Relaxed structures: P63/mmc AuSn(10-10) on Fm-3m CaS(100)

4 cells of AuSn(10-10) on 6 of CaS(100), with [0001] along [001]; the film is strained by +1.8% and −1.6% in the plane and +0.2% along its normal. The learned potential PET-MAD placed the film on the substrate, for up to three pairs of terminations. DFT then relaxed up to 6 Å on each side of the interface, with the rest of the substrate held and the rest of the film rigid, and the same atoms of each slab alone.

The interface (32 Au, 42 Ca, 42 S and 32 Sn atoms), relaxed in r2SCAN+rVV10:
148
Lattice="4.0193 4.0193 0 -12.0579 12.0579 0 0 0 46.08" pbc="T T F"
S -2.006 2.008 6.511
S -6.026 6.027 6.511
S -2.006 6.027 6.511
S -10.045 10.046 6.511
S -6.026 10.046 6.511
S -10.045 14.066 6.511
Ca -4.016 4.017 6.593
Ca 0.003 4.017 6.593
Ca -8.035 8.036 6.593
Ca -4.016 8.036 6.593
Ca -12.055 12.055 6.593
Ca -8.035 12.055 6.593
S 0 -0.001 9.386
Ca -2.007 2.009 9.351
S -4.019 4.019 9.386
S 0.001 4.019 9.386
Ca -6.027 6.028 9.351
Ca -2.007 6.028 9.351
S -8.038 8.038 9.386
S -4.019 8.038 9.386
Ca -10.046 10.047 9.351
Ca -6.027 10.047 9.351
S -8.038 12.057 9.386
Ca -10.046 14.067 9.351
Ca 0 0 12.209
S -2.01 2.01 12.209
S 2.01 2.01 12.209
Ca -4.019 4.019 12.209
Ca 0 4.019 12.209
S -6.029 6.029 12.209
S -2.01 6.029 12.209
Ca -8.039 8.039 12.209
Ca -4.019 8.039 12.209
S -10.048 10.048 12.209
S -6.029 10.048 12.209
Ca -8.039 12.058 12.209
S 0 0 15.051
Ca -2.01 2.01 15.051
Ca 2.01 2.01 15.051
S -4.019 4.019 15.051
S 0 4.019 15.051
Ca -6.029 6.029 15.051
Ca -2.01 6.029 15.051
S -8.039 8.039 15.051
S -4.019 8.039 15.051
Ca -10.048 10.048 15.051
Ca -6.029 10.048 15.051
S -8.039 12.058 15.051
Ca 0 0 17.893
S -2.01 2.01 17.893
S 2.01 2.01 17.893
Ca -4.019 4.019 17.893
Ca 0 4.019 17.893
S -6.029 6.029 17.893
S -2.01 6.029 17.893
Ca -8.039 8.039 17.893
Ca -4.019 8.039 17.893
S -10.048 10.048 17.893
S -6.029 10.048 17.893
Ca -8.039 12.058 17.893
S 0 0.009 20.736
S -3.998 4.026 20.712
S -0.009 4.019 20.723
Ca -6.018 6.037 20.733
Ca 2.007 6.018 20.703
Ca -2.005 6.056 20.727
S -8.029 8.067 20.707
S -4.013 8.054 20.739
Ca -6.003 10.064 20.716
S -8.036 12.053 20.733
Ca -10.042 14.072 20.743
Ca -6.043 14.077 20.721
S 2.015 2.027 23.546
Ca -0.03 3.995 23.516
Ca -3.985 4.085 23.5
S -6.012 6.054 23.534
Ca -7.966 8.09 23.475
Ca 0.017 0.032 23.581
S 1.995 6.035 23.554
S -1.976 6.053 23.55
Ca -4.01 8.048 23.612
S -6.001 10.091 23.552
Ca -8.066 12.043 23.551
S -6.029 14.064 23.569
Sn 1.551 5.022 26.211
Sn -7.45 13.94 26.218
Sn -1.647 7.791 26.275
Sn -4.766 10.732 26.259
Au -0.002 0.34 27.167
Au -4.118 8.283 27.232
Au -3.135 3.449 27.33
Au -7.231 11.441 27.32
Au -0.998 5.263 27.407
Au -9.02 9.292 27.435
Au 1.923 2.37 27.453
Au -6.141 6.376 27.518
Sn -0.634 2.749 28.518
Sn -3.545 5.891 28.542
Sn -6.523 8.953 28.531
Sn -9.675 11.864 28.536
Sn 2.987 3.394 29.778
Sn -0.069 6.378 29.819
Sn -3.138 9.329 29.826
Sn -6.134 12.381 29.823
Au -1.582 1.856 31.041
Au 0.434 3.842 31.031
Au -4.61 4.875 31.042
Au -7.606 7.871 31.039
Au -10.61 10.884 31.041
Au -8.64 12.917 31.044
Au -2.582 6.847 31.054
Au -5.619 9.884 31.053
Sn 0.926 1.343 32.293
Sn -2.089 4.357 32.293
Sn -5.103 7.371 32.293
Sn -8.118 10.386 32.293
Sn 1.43 4.858 33.509
Sn -1.585 7.873 33.509
Sn -4.599 10.887 33.509
Sn -7.614 13.902 33.509
Au -0.078 0.339 34.783
Au 1.932 2.35 34.782
Au -3.092 3.354 34.783
Au -1.082 5.364 34.782
Au -6.107 6.368 34.783
Au -4.097 8.379 34.782
Au -9.121 9.383 34.783
Au -7.111 11.393 34.782
Sn -0.58 2.85 35.972
Sn -3.594 5.865 35.972
Sn -6.609 8.879 35.972
Sn -9.623 11.894 35.972
Sn 2.958 3.331 37.299
Sn -0.057 6.345 37.299
Sn -3.071 9.36 37.299
Sn -6.086 12.374 37.299
Au -1.573 1.814 38.436
Au 0.453 3.839 38.44
Au -4.588 4.829 38.436
Au -2.561 6.854 38.44
Au -7.602 7.843 38.436
Au -5.576 9.868 38.44
Au -10.617 10.857 38.436
Au -8.59 12.882 38.44
Sn 0.947 1.319 39.614
Sn -2.068 4.333 39.614
Sn -5.082 7.348 39.614
Sn -8.097 10.362 39.614

The strained slab of P63/mmc AuSn(10-10) alone (32 Au and 32 Sn atoms), relaxed in r2SCAN+rVV10:
64
Lattice="4.0193 4.0193 0 -12.0579 12.0579 0 0 0 26.88" pbc="T T F"
Sn 1.475 4.828 6.715
Sn -1.539 7.844 6.714
Sn -4.554 10.857 6.715
Sn -7.568 13.872 6.715
Au -0.027 0.317 7.915
Au 1.969 2.314 7.916
Au -3.042 3.33 7.915
Au -1.047 5.329 7.916
Au -6.057 6.346 7.915
Au -4.059 8.342 7.917
Au -9.071 9.36 7.915
Au -7.074 11.357 7.916
Sn -0.538 2.825 9.043
Sn -3.554 5.838 9.044
Sn -6.567 8.854 9.044
Sn -9.582 11.868 9.044
Sn 2.939 3.368 10.353
Sn -0.076 6.382 10.353
Sn -3.09 9.397 10.353
Sn -6.104 12.411 10.353
Au -1.578 1.871 11.571
Au 0.417 3.866 11.572
Au -4.592 4.885 11.572
Au -2.598 6.881 11.571
Au -7.607 7.9 11.572
Au -5.611 9.896 11.572
Au -10.621 10.914 11.571
Au -8.626 12.91 11.572
Sn 0.922 1.367 12.82
Sn -2.092 4.381 12.82
Sn -5.106 7.396 12.82
Sn -8.121 10.41 12.82
Sn 1.427 4.883 14.037
Sn -1.588 7.897 14.037
Sn -4.602 10.912 14.037
Sn -7.617 13.926 14.037
Au -0.081 0.364 15.31
Au 1.929 2.374 15.309
Au -3.095 3.378 15.31
Au -1.086 5.389 15.309
Au -6.11 6.393 15.31
Au -4.1 8.403 15.309
Au -9.124 9.407 15.31
Au -7.115 11.418 15.309
Sn -0.583 2.875 16.499
Sn -3.597 5.889 16.499
Sn -6.612 8.904 16.499
Sn -9.626 11.918 16.499
Sn 2.954 3.355 17.826
Sn -0.06 6.37 17.826
Sn -3.075 9.384 17.826
Sn -6.089 12.399 17.826
Au -1.577 1.838 18.963
Au 0.45 3.863 18.967
Au -4.591 4.853 18.963
Au -2.565 6.878 18.967
Au -7.606 7.867 18.963
Au -5.579 9.893 18.967
Au -10.62 10.882 18.963
Au -8.593 12.907 18.967
Sn 0.943 1.344 20.141
Sn -2.071 4.358 20.141
Sn -5.086 7.372 20.141
Sn -8.1 10.387 20.141
